Relaxed structures: P42/mnm SnO2(110) on Pnma Ca3SiO(100)

3 cells of SnO2(110) on 1 of Ca3SiO(100), with [1-10] along [001]; the film is strained by −1.0% and −2.5% in the plane and +1.1% along its normal. The learned potential PET-MAD placed the film on the substrate, for up to three pairs of terminations. DFT then relaxed up to 6 Å on each side of the interface, with the rest of the substrate held and the rest of the film rigid, and the same atoms of each slab alone.

The interface (42 Ca, 86 O, 14 Si and 36 Sn atoms), relaxed in r2SCAN+rVV10:
178
Lattice="6.652 0 0 0 9.3745 0 0 0 57.6" pbc="T T F"
Ca 5.477 0.033 7.05
Ca 5.481 4.658 7.051
Ca 3.089 2.345 8.177
O 3.501 0.025 8.256
O 3.502 4.664 8.256
Ca 3.345 7.03 8.291
Si 6.503 7.036 8.436
Si 6.562 2.344 8.492
Ca 1.514 4.781 9.706
Ca 1.516 9.281 9.704
Ca 4.82 0.141 10.135
Ca 4.82 4.543 10.134
O 6.646 0.004 11.611
Ca 0.231 2.344 11.613
Si 3.294 2.345 11.649
O 6.646 4.683 11.61
Si 3.283 7.032 11.576
Ca 6.483 7.031 11.584
Ca 1.707 4.842 13.191
Ca 1.707 9.219 13.191
Ca 5.033 0.155 13.28
Ca 5.033 4.532 13.28
O 3.326 0 14.893
Ca 3.108 2.344 14.89
Si 6.649 2.344 14.91
O 3.326 4.687 14.893
Si 0.003 7.031 14.877
Ca 3.544 7.031 14.896
Ca 1.619 4.842 16.507
Ca 1.619 9.219 16.507
Ca 4.945 0.155 16.596
Ca 4.945 4.532 16.596
O 0 0 18.209
Ca 0.218 2.344 18.206
Si 3.329 2.344 18.226
O 0 4.687 18.209
Si 3.323 7.031 18.193
Ca 6.434 7.031 18.212
Ca 1.707 4.842 19.823
Ca 1.707 9.219 19.823
Ca 5.033 0.155 19.912
Ca 5.033 4.532 19.912
O 3.326 0 21.525
Ca 3.108 2.344 21.522
Si 6.649 2.344 21.542
O 3.326 4.687 21.525
Si 0.003 7.031 21.509
Ca 3.544 7.031 21.528
Ca 1.619 4.842 23.139
Ca 1.619 9.219 23.139
Ca 4.945 0.155 23.228
Ca 4.945 4.532 23.228
Si 3.371 7.032 24.611
O 0.018 0.011 24.844
Si 3.318 2.344 24.817
O 0.018 4.681 24.843
Ca 6.433 7.032 24.806
Ca 0.161 2.346 24.893
Ca 1.925 4.953 26.32
Ca 1.926 9.112 26.321
Ca 5.124 4.712 26.778
Ca 5.124 9.364 26.773
Si 0.122 7.038 27.91
O 3.273 4.696 28.049
O 3.274 9.37 28.051
Si 0.043 2.353 28.249
Ca 3.414 2.35 28.405
Ca 3.889 7.054 29.039
Ca 1.454 4.863 29.422
Ca 1.443 9.217 29.424
O 3.064 2.367 30.676
O 3.082 5.6 30.802
O 3.083 8.508 30.802
Sn 6.268 2.365 30.923
O 0.98 0.723 31.621
O 0.982 4.007 31.622
O 5.1 0.843 31.871
O 5.102 3.891 31.87
O 0.935 7.056 32.029
Sn 3.057 0.819 32.058
Sn 3.06 3.916 32.059
O 5.067 7.054 32.078
Sn 2.992 7.054 32.233
Sn 6.321 5.437 32.318
Sn 6.318 8.672 32.322
O 2.962 2.367 33.41
O 2.998 5.431 33.478
O 2.999 8.679 33.478
O 6.389 2.368 34.241
O 6.376 5.494 34.281
O 6.376 8.617 34.283
O 4.323 0.805 35.54
Sn 3.021 2.368 35.539
O 4.323 3.931 35.539
O 1.737 7.055 35.52
O 4.33 7.055 35.496
O 1.738 0.798 35.585
Sn 6.358 0.861 35.558
O 1.738 3.938 35.585
Sn 6.358 3.875 35.557
Sn 3.031 5.484 35.586
Sn 3.031 8.627 35.586
Sn 6.36 7.055 35.652
O 6.352 2.368 36.909
O 6.352 5.493 36.909
O 6.352 8.618 36.909
O 3.031 2.368 37.646
O 3.031 5.492 37.646
O 3.031 8.617 37.646
O 1 0.812 38.972
Sn 3.031 0.806 38.977
O 5.06 0.801 38.978
Sn 6.356 2.369 38.977
O 1 3.937 38.972
Sn 3.031 3.931 38.977
O 5.06 3.926 38.978
Sn 6.356 5.494 38.977
O 1 7.062 38.972
Sn 3.031 7.055 38.977
O 5.06 7.051 38.978
Sn 6.356 8.619 38.977
O 3.026 2.368 40.307
O 3.026 5.493 40.307
O 3.026 8.618 40.307
O 6.357 2.368 41.044
O 6.357 5.492 41.044
O 6.357 8.617 41.044
O 1.734 0.801 42.376
O 4.327 0.812 42.37
Sn 6.357 0.806 42.375
Sn 3.03 2.369 42.375
O 1.734 3.926 42.376
O 4.327 3.937 42.37
Sn 6.357 3.931 42.375
Sn 3.03 5.494 42.375
O 1.734 7.051 42.376
O 4.327 7.062 42.37
Sn 6.357 7.055 42.375
Sn 3.03 8.619 42.375
O 6.352 2.368 43.705
O 6.352 5.493 43.705
O 6.352 8.618 43.705
O 3.031 2.368 44.441
O 3.031 5.492 44.441
O 3.031 8.617 44.441
Sn 3.028 0.805 45.717
Sn 3.028 3.93 45.717
Sn 3.028 7.055 45.717
O 1.009 0.805 45.76
O 5.047 0.805 45.771
Sn 6.354 2.368 45.819
O 1.009 3.93 45.76
O 5.047 3.93 45.771
Sn 6.354 5.492 45.819
O 1.009 7.055 45.76
O 5.047 7.055 45.771
Sn 6.354 8.617 45.819
O 3.022 2.368 47.056
O 3.022 5.493 47.056
O 3.022 8.618 47.056
O 6.365 2.366 47.875
O 6.365 5.49 47.875
O 6.365 8.615 47.875
Sn 3.03 2.369 49.048
Sn 3.03 5.494 49.048
Sn 3.03 8.619 49.048
O 1.792 0.807 49.342
O 4.272 0.807 49.319
Sn 6.358 0.805 49.34
O 1.792 3.931 49.342
O 4.272 3.932 49.319
Sn 6.358 3.93 49.34
O 1.792 7.056 49.342
O 4.272 7.056 49.319
Sn 6.358 7.055 49.34
O 6.349 2.367 50.533
O 6.349 5.492 50.533
O 6.349 8.617 50.533

The strained slab of P42/mnm SnO2(110) alone (72 O and 36 Sn atoms), relaxed in r2SCAN+rVV10:
108
Lattice="6.652 0 0 0 9.3745 0 0 0 33.6" pbc="T T F"
O 3.027 2.371 6.94
O 3.027 5.496 6.938
O 3.027 8.621 6.939
Sn 3.027 0.809 8.13
Sn 3.027 3.934 8.13
Sn 3.027 7.058 8.13
O 0.942 0.809 8.159
O 5.111 0.809 8.161
O 0.942 3.934 8.159
O 5.111 3.934 8.161
O 0.942 7.059 8.159
O 5.111 7.059 8.161
Sn 6.353 2.372 8.43
Sn 6.353 5.497 8.43
Sn 6.353 8.621 8.43
O 3.025 2.371 9.602
O 3.025 5.496 9.602
O 3.025 8.62 9.602
O 6.356 2.372 10.416
O 6.356 5.497 10.416
O 6.356 8.622 10.416
Sn 3.028 2.372 11.65
Sn 3.028 5.496 11.65
Sn 3.028 8.621 11.65
O 1.72 0.809 11.714
O 4.336 0.809 11.711
O 1.72 3.934 11.714
O 4.336 3.934 11.711
O 1.72 7.059 11.714
O 4.336 7.059 11.711
Sn 6.354 0.81 11.758
Sn 6.354 3.934 11.758
Sn 6.354 7.059 11.758
O 6.352 2.372 13.034
O 6.352 5.497 13.034
O 6.352 8.622 13.034
O 3.031 2.372 13.771
O 3.031 5.496 13.771
O 3.031 8.621 13.771
O 1.001 0.816 15.097
Sn 3.031 0.81 15.102
O 5.06 0.805 15.103
Sn 6.356 2.373 15.102
O 1.001 3.941 15.097
Sn 3.031 3.934 15.102
O 5.06 3.93 15.103
Sn 6.356 5.498 15.102
O 1.001 7.066 15.097
Sn 3.031 7.059 15.102
O 5.06 7.055 15.103
Sn 6.356 8.623 15.102
O 3.026 2.372 16.432
O 3.026 5.497 16.432
O 3.026 8.622 16.432
O 6.357 2.372 17.169
O 6.357 5.496 17.169
O 6.357 8.621 17.169
O 1.734 0.805 18.501
O 4.327 0.816 18.495
Sn 6.357 0.81 18.5
Sn 3.03 2.373 18.5
O 1.734 3.93 18.501
O 4.327 3.941 18.495
Sn 6.357 3.934 18.5
Sn 3.03 5.498 18.5
O 1.734 7.055 18.501
O 4.327 7.066 18.495
Sn 6.357 7.059 18.5
Sn 3.03 8.623 18.5
O 6.352 2.372 19.83
O 6.352 5.497 19.83
O 6.352 8.622 19.83
O 3.031 2.372 20.566
O 3.031 5.496 20.566
O 3.031 8.621 20.566
Sn 3.028 0.809 21.842
Sn 3.028 3.934 21.842
Sn 3.028 7.059 21.842
O 1.009 0.809 21.885
O 5.047 0.809 21.896
Sn 6.354 2.371 21.944
O 1.009 3.934 21.885
O 5.047 3.934 21.896
Sn 6.354 5.496 21.944
O 1.009 7.059 21.885
O 5.047 7.059 21.896
Sn 6.354 8.621 21.944
O 3.022 2.372 23.181
O 3.022 5.497 23.181
O 3.022 8.621 23.181
O 6.365 2.37 24
O 6.365 5.494 24
O 6.365 8.619 24
Sn 3.03 2.373 25.173
Sn 3.03 5.498 25.173
Sn 3.03 8.623 25.173
O 4.272 0.811 25.444
O 4.272 3.936 25.444
O 4.272 7.06 25.444
O 1.792 0.81 25.467
Sn 6.358 0.809 25.465
O 1.792 3.935 25.467
Sn 6.358 3.934 25.465
O 1.792 7.06 25.467
Sn 6.358 7.059 25.465
O 6.349 2.371 26.658
O 6.349 5.496 26.658
O 6.349 8.621 26.658

The interface (42 Ca, 86 O, 14 Si and 36 Sn atoms), relaxed in r2SCAN+rVV10:
178
Lattice="6.652 0 0 0 9.3745 0 0 0 57.6" pbc="T T F"
Ca 1.133 4.714 7.04
Ca 1.132 9.354 7.04
Ca 3.561 7.03 8.144
O 3.124 4.708 8.23
O 3.124 9.35 8.23
Ca 3.322 2.344 8.253
Si 0.129 2.345 8.447
Si 0.075 7.033 8.483
Ca 5.101 0.086 9.75
Ca 5.102 4.599 9.75
Ca 1.805 4.823 10.091
Ca 1.804 9.234 10.091
Ca 0.161 2.344 11.581
Si 3.381 2.345 11.588
O 0.014 4.689 11.611
Si 3.365 7.034 11.618
Ca 6.421 7.03 11.616
O 0.014 9.372 11.611
Ca 1.707 4.842 13.191
Ca 1.707 9.219 13.191
Ca 5.033 0.155 13.28
Ca 5.033 4.532 13.28
O 3.326 0 14.893
Ca 3.108 2.344 14.891
Si 6.649 2.344 14.91
O 3.326 4.687 14.893
Si 0.003 7.031 14.877
Ca 3.544 7.031 14.896
Ca 1.619 4.842 16.507
Ca 1.619 9.219 16.507
Ca 4.945 0.155 16.596
Ca 4.945 4.532 16.596
O 0 0 18.209
Ca 0.218 2.344 18.207
Si 3.329 2.344 18.226
O 0 4.687 18.209
Si 3.323 7.031 18.193
Ca 6.434 7.031 18.212
Ca 1.707 4.842 19.823
Ca 1.707 9.219 19.823
Ca 5.033 0.155 19.912
Ca 5.033 4.532 19.912
O 3.326 0 21.526
Ca 3.108 2.344 21.523
Si 6.649 2.344 21.542
O 3.326 4.687 21.526
Si 0.003 7.031 21.509
Ca 3.544 7.031 21.528
Ca 1.619 4.842 23.139
Ca 1.619 9.219 23.139
Ca 4.945 0.155 23.228
Ca 4.945 4.532 23.228
Si 3.255 2.344 24.637
Ca 0.215 2.344 24.802
O 6.613 4.698 24.845
Si 3.307 7.031 24.805
O 6.613 9.366 24.845
Ca 6.492 7.032 24.904
Ca 4.74 0.27 26.359
Ca 4.74 4.418 26.359
Ca 1.544 4.67 26.746
Ca 1.543 0.024 26.751
Si 6.529 2.347 27.918
O 3.372 0.006 28.062
O 3.372 4.682 28.063
Si 6.598 7.036 28.246
Ca 3.224 7.033 28.421
Ca 2.751 2.357 29.05
Ca 5.196 0.173 29.438
Ca 5.204 4.524 29.439
O 3.583 7.044 30.688
O 3.564 0.903 30.813
O 3.564 3.81 30.814
Sn 0.377 7.043 30.93
O 5.665 5.402 31.633
O 5.664 8.684 31.634
O 1.545 5.519 31.878
O 1.544 8.568 31.878
O 5.712 2.358 32.04
O 1.579 2.357 32.086
Sn 3.588 5.496 32.069
Sn 3.586 8.592 32.07
Sn 3.654 2.357 32.244
Sn 0.326 0.739 32.33
Sn 0.328 3.975 32.332
O 3.684 7.044 33.421
O 3.646 0.732 33.489
O 3.646 3.982 33.489
O 0.274 0.796 34.292
O 0.274 3.918 34.294
O 0.262 7.044 34.252
O 2.318 2.357 35.511
O 4.911 2.357 35.529
Sn 3.617 0.785 35.597
Sn 3.617 3.929 35.597
Sn 0.29 5.538 35.57
O 2.326 5.481 35.556
O 4.91 5.475 35.593
Sn 3.627 7.044 35.551
Sn 0.29 8.552 35.569
O 2.326 8.607 35.556
O 4.91 8.614 35.593
Sn 0.288 2.357 35.664
O 0.292 0.795 36.921
O 0.292 3.92 36.921
O 0.292 7.045 36.921
O 3.624 0.794 37.658
O 3.624 3.919 37.658
O 3.624 7.044 37.658
Sn 0.297 0.796 38.989
O 1.593 2.364 38.984
Sn 3.623 2.357 38.989
O 5.652 2.353 38.99
Sn 0.297 3.921 38.989
O 1.593 5.489 38.984
Sn 3.623 5.482 38.989
O 5.652 5.478 38.99
Sn 0.297 7.045 38.989
O 1.593 8.613 38.984
Sn 3.623 8.607 38.989
O 5.652 8.603 38.99
O 3.618 0.795 40.319
O 3.618 3.92 40.319
O 3.618 7.045 40.319
O 0.298 0.794 41.055
O 0.298 3.919 41.055
O 0.298 7.044 41.055
Sn 3.623 0.796 42.386
Sn 0.297 2.357 42.387
O 2.326 2.353 42.388
O 4.919 2.364 42.381
Sn 3.623 3.921 42.386
Sn 0.297 5.482 42.387
O 2.326 5.478 42.388
O 4.919 5.489 42.381
Sn 3.623 7.045 42.386
Sn 0.297 8.607 42.387
O 2.326 8.603 42.388
O 4.919 8.613 42.381
O 0.292 0.795 43.716
O 0.292 3.92 43.716
O 0.292 7.045 43.716
O 3.624 0.794 44.453
O 3.624 3.919 44.453
O 3.624 7.044 44.453
Sn 3.62 2.357 45.729
Sn 3.62 5.482 45.729
Sn 3.62 8.606 45.729
Sn 0.295 0.794 45.831
O 1.601 2.357 45.772
O 5.639 2.357 45.783
Sn 0.295 3.919 45.831
O 1.601 5.482 45.772
O 5.639 5.481 45.783
Sn 0.295 7.044 45.831
O 1.601 8.607 45.772
O 5.639 8.606 45.783
O 3.614 0.795 47.068
O 3.614 3.92 47.068
O 3.614 7.044 47.068
O 0.305 0.792 47.886
O 0.305 3.917 47.886
O 0.305 7.042 47.886
Sn 3.622 0.796 49.06
Sn 3.622 3.921 49.06
Sn 3.622 7.045 49.06
O 4.864 2.358 49.331
O 4.864 5.483 49.331
O 4.864 8.608 49.331
Sn 0.298 2.357 49.352
O 2.384 2.358 49.354
Sn 0.298 5.481 49.352
O 2.384 5.483 49.354
Sn 0.298 8.606 49.352
O 2.384 8.608 49.354
O 0.289 0.794 50.545
O 0.289 3.919 50.545
O 0.289 7.044 50.545

The interface (42 Ca, 86 O, 14 Si and 36 Sn atoms), relaxed in r2SCAN+rVV10:
178
Lattice="6.652 0 0 0 9.3745 0 0 0 57.6" pbc="T T F"
Ca 5.628 0.009 7.075
Ca 0.983 4.698 7.059
Ca 3.203 2.325 8.228
O 2.995 4.676 8.223
Ca 3.449 6.996 8.231
O 3.622 9.363 8.241
Si 0.02 2.321 8.486
Si 6.605 7.003 8.484
Ca 1.603 9.251 9.745
Ca 5.02 4.564 9.803
Ca 4.888 0.121 10.134
Ca 1.727 4.808 10.097
Ca 0.203 2.337 11.62
Si 3.336 2.372 11.627
O 6.641 4.684 11.637
Ca 6.446 7.028 11.621
Si 3.318 7.051 11.601
O 0.016 9.372 11.634
Ca 1.707 4.842 13.21
Ca 1.707 9.219 13.21
Ca 5.033 0.155 13.299
Ca 5.033 4.532 13.299
O 3.326 0 14.913
Ca 3.108 2.344 14.91
Si 6.649 2.344 14.929
O 3.326 4.687 14.913
Si 0.003 7.031 14.896
Ca 3.544 7.031 14.915
Ca 1.619 4.842 16.526
Ca 1.619 9.219 16.526
Ca 4.945 0.155 16.615
Ca 4.945 4.532 16.615
O 0 0 18.229
Ca 0.218 2.344 18.226
Si 3.329 2.344 18.245
O 0 4.687 18.229
Si 3.323 7.031 18.212
Ca 6.434 7.031 18.232
Ca 1.707 4.842 19.842
Ca 1.707 9.219 19.842
Ca 5.033 0.155 19.931
Ca 5.033 4.532 19.931
O 3.326 0 21.545
Ca 3.108 2.344 21.542
O 3.326 4.687 21.545
Si 0.003 7.031 21.528
Ca 3.544 7.031 21.547
Si 6.649 2.344 21.561
Ca 4.945 0.155 23.247
Ca 4.945 4.532 23.247
Ca 1.619 4.842 23.158
Ca 1.619 9.219 23.158
Si 3.306 2.338 24.72
Ca 0.17 2.346 24.835
Si 3.319 7.011 24.818
O 6.648 4.706 24.853
Ca 6.481 7.039 24.89
O 6.646 9.359 24.854
Ca 1.842 0.045 26.32
Ca 4.869 4.468 26.36
Ca 5.066 0.154 26.831
Ca 1.645 4.698 26.758
O 3.175 0.002 28.037
Si 0.073 2.364 28.003
O 3.523 4.688 28.044
Si 0.016 7.041 28.287
Ca 3.394 7.04 28.391
Ca 3.229 2.415 28.779
Ca 1.466 0.106 29.471
Ca 5.261 4.533 29.492
O 3.246 0.935 30.747
O 3.392 3.863 30.742
O 3.33 7.09 30.661
Sn 6.644 7.079 31.005
O 5.388 5.45 31.686
O 1.272 8.701 31.701
O 1.256 5.557 31.838
O 5.402 8.615 31.835
Sn 3.294 5.531 32.016
Sn 3.367 8.643 32.027
O 1.275 2.383 32.116
O 5.4 2.436 32.059
Sn 3.335 2.401 32.166
Sn 6.603 0.798 32.317
Sn 0.07 4.009 32.352
O 3.374 0.786 33.443
O 3.305 4.019 33.442
O 3.333 7.084 33.383
O 0.001 7.081 34.222
O 6.65 0.84 34.276
O 6.641 3.962 34.295
O 2.031 2.398 35.49
O 4.624 2.403 35.495
O 2.033 5.521 35.543
O 4.617 5.52 35.539
Sn 3.326 7.087 35.507
Sn 0 8.593 35.537
O 2.035 8.656 35.529
O 4.62 8.652 35.546
Sn 3.332 0.83 35.555
Sn 0.002 2.397 35.645
Sn 3.325 3.971 35.554
Sn 6.651 5.581 35.553
O 0 0.838 36.889
O 0 3.962 36.889
O 0 7.087 36.889
O 3.331 0.837 37.626
O 3.331 3.962 37.626
O 3.331 7.087 37.626
Sn 0.004 0.839 38.957
O 1.3 2.406 38.952
Sn 3.33 2.4 38.957
O 5.359 2.396 38.958
Sn 0.004 3.963 38.957
O 1.3 5.531 38.952
Sn 3.33 5.525 38.957
O 5.359 5.521 38.958
Sn 0.004 7.088 38.957
Sn 3.33 8.65 38.957
O 5.359 8.645 38.958
O 1.3 8.656 38.952
O 3.326 0.838 40.287
O 3.326 3.962 40.287
O 3.326 7.087 40.287
O 0.005 0.837 41.023
O 0.005 3.962 41.023
O 0.005 7.087 41.023
O 4.626 2.406 42.349
O 4.626 5.531 42.349
O 4.626 8.656 42.349
Sn 3.33 0.839 42.354
Sn 0.004 2.4 42.354
O 2.034 2.396 42.356
Sn 3.33 3.963 42.354
Sn 0.004 5.525 42.354
O 2.034 5.521 42.356
Sn 3.33 7.088 42.354
Sn 0.004 8.65 42.354
O 2.034 8.645 42.356
O 0 0.838 43.684
O 0 3.962 43.684
O 0 7.087 43.684
O 3.331 0.837 44.421
O 3.331 3.962 44.421
O 3.331 7.087 44.421
O 1.308 2.4 45.74
Sn 3.327 2.399 45.697
O 1.308 5.524 45.74
Sn 3.327 5.524 45.697
O 1.308 8.649 45.74
Sn 3.327 8.649 45.697
Sn 0.002 0.837 45.799
O 5.347 2.399 45.751
Sn 0.002 3.962 45.799
O 5.347 5.524 45.751
Sn 0.002 7.087 45.799
O 5.347 8.649 45.751
O 3.322 0.837 47.036
O 3.322 3.962 47.036
O 3.322 7.087 47.036
O 0.012 0.835 47.854
O 0.012 3.96 47.854
O 0.012 7.085 47.854
Sn 3.329 0.839 49.028
Sn 3.329 3.963 49.028
Sn 3.329 7.088 49.028
Sn 0.005 2.399 49.32
O 2.092 2.401 49.322
O 4.571 2.401 49.299
Sn 0.005 5.524 49.32
O 2.092 5.526 49.322
O 4.571 5.526 49.299
Sn 0.005 8.649 49.32
O 2.092 8.65 49.322
O 4.571 8.651 49.299
O 6.649 0.837 50.513
O 6.649 3.962 50.513
O 6.649 7.086 50.513
